Relaxed surfaces of Si9O17 (P31)

Miller indices refer to the conventional cell with roughly a = 14.6 Å, c = 5.4 Å. A slab's termination, or an adsorbate's site, needn't be the most stable one. Unless it was free, the lattice is the bulk crystal's, which may come from another functional.

A (10-10) slab (51 O and 27 Si atoms), relaxed in r2SCAN with the first 28 atoms held:
78
Lattice="5.339 0 0 0 14.6065 0 0 0 25.8459" pbc="T T F"
O 2.563 5.799 10.683
O 2.398 0.761 11.065
O 2.339 10.441 11.098
Si 3.571 4.797 11.454
Si 3.605 14.447 11.617
Si 3.556 9.583 11.732
O 4.803 0.799 12.129
O 4.748 5.672 12.134
O 4.59 10.598 12.442
O 2.811 3.93 12.578
O 2.923 8.594 12.839
O 3.044 13.535 12.821
O 0.559 2.845 13.385
O 0.509 7.704 13.37
O 0.671 12.565 13.399
Si 0.015 1.339 13.545
Si 5.283 6.206 13.555
Si 1.777 3.822 13.811
Si 0.011 11.138 13.755
Si 1.723 8.614 13.924
Si 1.846 13.551 13.903
O 1.236 0.425 14.067
O 1.143 5.275 14.115
O 1.188 10.111 14.173
O 4.132 1.266 14.6
O 4.068 6.181 14.62
O 4.342 11.304 15.007
O 2.516 3.276 15.138
O 4.423 10.672 6.269
O 2.318 3.019 6.498
Si 3.791 7.125 6.99
Si 3.32 2.554 7.525
Si 4.18 11.39 7.569
O 4.731 3.208 7.898
O 4.557 8.166 8.036
O 4.849 12.787 8.024
O 2.802 6.329 8.073
O 3.051 1.348 8.578
O 3.017 11.029 8.627
O 0.601 5.254 9.029
O 0.651 0.32 9.108
O 0.531 10.211 9.111
Si 0.055 3.763 9.268
Si 1.82 6.278 9.34
Si 5.306 8.68 9.344
Si 0.065 13.454 9.386
Si 1.823 1.29 9.648
O 1.232 7.745 9.678
Si 1.817 11.05 9.699
O 1.246 2.795 9.784
O 1.279 12.546 9.957
O 4.23 3.773 10.394
O 4.196 13.5 10.455
O 4.304 8.72 10.608
O 2.23 8.021 15.303
O 2.537 13.161 15.346
Si 3.568 2.22 15.769
Si 3.253 6.921 15.854
Si 3.495 12.077 16.103
O 4.854 2.978 16.421
O 4.409 7.754 16.596
O 2.512 10.935 16.643
O 2.823 1.379 16.929
O 2.278 6.172 16.983
O 4.543 12.523 17.297
O 0.638 9.5 17.698
Si 5.168 3.31 17.985
Si 4.728 8.526 17.972
Si 2.02 10.274 18.003
O 0.168 4.896 18.054
Si 1.186 6.134 18.244
Si 2.598 1.822 18.512
O 3.333 9.31 18.492
O 1.121 2.541 18.569
Si 0.274 12.783 18.581
O 3.792 2.963 18.793
O 0.17 7.325 18.81
O 1.424 11.565 18.856

A (11-20) slab (102 O and 54 Si atoms), relaxed in r2SCAN with the first 64 atoms held:
156
Lattice="5.339 0 0 0 25.2992 0 0 0 28.0303" pbc="T T F"
Si 3.605 24.576 11.183
O 2.811 6.44 11.293
O 0.737 21.786 11.313
O 0.573 13.579 11.427
O 0.559 5.096 11.45
O 3.016 14.574 11.468
O 4.132 3.122 11.713
O 4.118 20.033 11.744
O 2.931 23.219 11.741
O 4.748 8.171 11.78
O 4.824 16.493 11.798
O 4.296 11.569 11.966
Si 1.777 5.73 12.308
O 4.649 25.176 12.273
Si 1.794 14.044 12.377
Si 1.701 22.432 12.44
Si 3.48 3.294 13.18
O 2.516 4.593 13.183
Si 3.574 20.193 13.25
O 1.143 6.837 13.297
Si 5.283 7.922 13.278
O 2.339 12.819 13.268
O 1.243 15.219 13.333
Si 0.046 16.305 13.297
O 2.352 21.248 13.323
Si 3.556 11.759 13.388
O 0.864 23.413 13.409
O 2.644 1.965 13.544
Si 0.047 24.807 13.705
O 0.618 17.713 13.827
O 3.023 18.777 13.789
O 0.509 9.313 13.867
O 2.923 10.349 13.852
O 4.711 3.505 14.211
O 4.068 7.369 14.187
O 4.178 15.784 14.236
O 4.795 20.715 14.163
O 4.59 12.283 14.51
Si 1.826 1.011 14.604
Si 1.825 18.265 14.748
Si 1.723 9.823 14.801
Si 3.606 24.78 15.456
O 1.09 2.067 15.639
Si 0.066 20.551 15.644
Si 0.046 3.311 15.664
Si 3.503 7.554 15.686
O 2.289 8.618 15.711
Si 3.605 16.028 15.72
O 2.398 17.102 15.702
O 1.264 19.469 15.66
O 1.188 10.996 15.765
Si 0.011 12.094 15.917
O 2.869 23.356 15.853
O 0.783 4.682 16.093
O 0.631 21.979 16.119
O 2.968 6.132 16.219
O 0.671 13.508 16.323
O 3.044 14.637 16.307
O 4.703 8.113 16.616
O 4.803 16.603 16.642
O 4.23 20.047 16.629
O 4.191 2.986 16.699
O 4.424 25.221 16.812
Si 1.825 22.712 16.918
Si 1.051 14.6 6.656
O 4.603 3.036 6.794
O 5.196 15.783 6.838
O 4.455 7.301 7.11
O 3.175 21.577 7.223
O 3.921 24.108 7.789
O 3.031 4.958 7.91
Si 3.254 6.483 7.959
Si 2.738 22.99 8.049
O 1.229 23.602 7.995
Si 3.868 3.418 8.067
O 1.754 7.177 8.068
Si 3.672 12.044 8.084
Si 0.227 7.718 8.256
O 1.445 14.837 8.3
Si 0.249 15.992 8.431
O 2.632 10.796 8.484
Si 5.314 24.466 8.638
O 2.778 2.364 8.748
Si 3.373 20.776 8.663
O 0.615 0.674 8.806
O 0.47 9.222 8.805
O 0.764 17.472 8.791
O 2.661 19.314 8.792
O 4.79 4.003 9.343
O 4.88 20.564 9.25
O 4.322 7.105 9.373
O 4.408 15.516 9.417
O 4.497 12.353 9.472
O 2.756 22.078 9.452
Si 1.786 1.475 9.639
Si 1.723 10.018 9.564
Si 1.815 18.29 9.728
O 4.742 24.072 10.101
O 2.626 8.912 10.347
O 2.581 0.334 10.532
O 2.655 17.133 10.507
O 1.119 11.065 10.621
O 1.128 2.503 10.739
Si 0.006 3.66 10.786
Si 3.599 7.71 10.777
Si 3.683 15.925 10.801
O 1.071 19.179 10.846
Si 0.039 20.435 10.794
Si 5.294 12.184 10.868
O 4.275 11.564 17.017
Si 1.878 5.305 17.068
Si 1.827 14.144 17.282
O 1.134 23.859 17.792
O 2.592 21.694 17.871
O 2.596 4.299 18.06
O 1.176 6.562 18.081
Si 5.074 7.565 18.118
O 1.224 15.422 18.139
Si 0.122 16.662 18.131
Si 3.773 20.632 18.063
O 2.4 12.963 18.241
Si 5.211 24.811 18.154
Si 3.818 3.179 18.273
Si 3.392 11.668 18.386
O 0.812 18.091 18.546
O 2.505 10.301 18.619
O 5.07 21.353 18.712
O 3.153 1.803 18.831
O 3.854 6.745 18.829
O 0.193 8.901 18.854
O 4.04 23.984 18.913
O 0.62 0.691 18.984
O 5.121 3.771 19.015
O 3.091 19.474 18.955
O 4.257 16.454 19.21
Si 2.38 6.587 19.598
Si 1.507 9.493 19.628
O 4.399 11.813 19.635
Si 1.728 18.927 19.653
Si 1.964 1.2 19.815
O 2.16 8.084 20.174
Si 0.395 21.737 20.163
Si 3.173 23.584 20.228
O 1.792 5.306 20.283
Si 3.109 16.316 20.334
O 1.773 22.658 20.279
Si 0.604 3.957 20.528
O 0.964 20.148 20.467
O 1.485 2.526 20.616
O 2.305 17.7 20.588
O 2.582 25.124 20.589
O 0.999 10.502 20.768
O 4.423 22.55 20.887
Si 5.261 11.762 21.058
O 2.837 15.025 21.069
O 4.983 4.379 21.631
